Relaxed crystal structures

YNiPd2H (P4/mmm), relaxed in r2SCAN:
{"group": "P4/mmm", "cell": {"a": 4.081, "c": 4.006}, "sites": [["Y", "1a", 0, 0, 0], ["Ni", "1c", 0.5, 0.5, 0], ["Pd", "2e", 0, 0.5, 0.5], ["H", "1d", 0.5, 0.5, 0.5]]}

Ni3InH (P63/mmc), relaxed in r2SCAN:
{"group": "P6_3/mmc", "cell": {"a": 5.275, "c": 4.325}, "sites": [["In", "2c", "1/3", "2/3", 0.25], ["Ni", "6h", 0.8372, 0.6744, 0.25], ["H", "2a", 0, 0, 0]]}

Ni3InH (P63/mmc), relaxed in PBE:
{"group": "P6_3/mmc", "cell": {"a": 5.34, "c": 4.38}, "sites": [["In", "2c", "1/3", "2/3", 0.25], ["Ni", "6h", 0.8374, 0.6748, 0.25], ["H", "2a", 0, 0, 0]]}

CaNiSbH (Pnma), relaxed in r2SCAN:
{"group": "Pnma", "cell": {"a": 7.145, "b": 4.364, "c": 8.195}, "sites": [["Ca", "4c", 0.009, 0.25, 0.6856], ["Sb", "4c", 0.1616, 0.25, 0.0803], ["Ni", "4c", 0.7928, 0.25, 0.0909], ["H", "4c", 0.5783, 0.25, 0.0779]]}

SrNiSbH (Pnma), relaxed in r2SCAN:
{"group": "Pnma", "cell": {"a": 7.452, "b": 4.423, "c": 9.042}, "sites": [["Sr", "4c", 0.0063, 0.25, 0.6824], ["Sb", "4c", 0.147, 0.25, 0.0647], ["Ni", "4c", 0.8022, 0.25, 0.0701], ["H", "4c", 0.5929, 0.25, 0.0772]]}

LaNiSiH (I41md), relaxed in PBE:
{"group": "I4_1md", "cell": {"a": 4.157, "c": 14.47}, "sites": [["La", "4a", 0, 0, 0], ["Si", "4a", 0, 0, 0.4161], ["Ni", "4a", 0, 0, 0.5816], ["H", "4a", 0, 0, 0.8339]]}

LaNiGeH (I41md), relaxed in PBE:
{"group": "I4_1md", "cell": {"a": 4.189, "c": 14.738}, "sites": [["La", "4a", 0, 0, 0], ["Ge", "4a", 0, 0, 0.4161], ["Ni", "4a", 0, 0, 0.5812], ["H", "4a", 0, 0, 0.8343]]}

LaNiGeH (Cc), relaxed in PBE:
{"group": "Cc", "cell": {"a": 6.016, "b": 6.018, "c": 7.862, "beta": 112.26}, "sites": [["La", "4a", 0, 0.8749, 0], ["Ge", "4a", 0.4203, 0.8725, 0.8315], ["Ni", "4a", 0.5671, 0.8572, 0.1653], ["H", "4a", 0.3757, 0.6678, 0.1664]]}

LaNiGeH (Cc), relaxed in r2SCAN:
{"group": "Cc", "cell": {"a": 6.01, "b": 6.014, "c": 7.817, "beta": 112.38}, "sites": [["La", "4a", 0, 0.8748, 0], ["Ge", "4a", 0.4208, 0.8722, 0.8317], ["Ni", "4a", 0.5666, 0.8565, 0.1653], ["H", "4a", 0.3784, 0.6705, 0.1659]]}
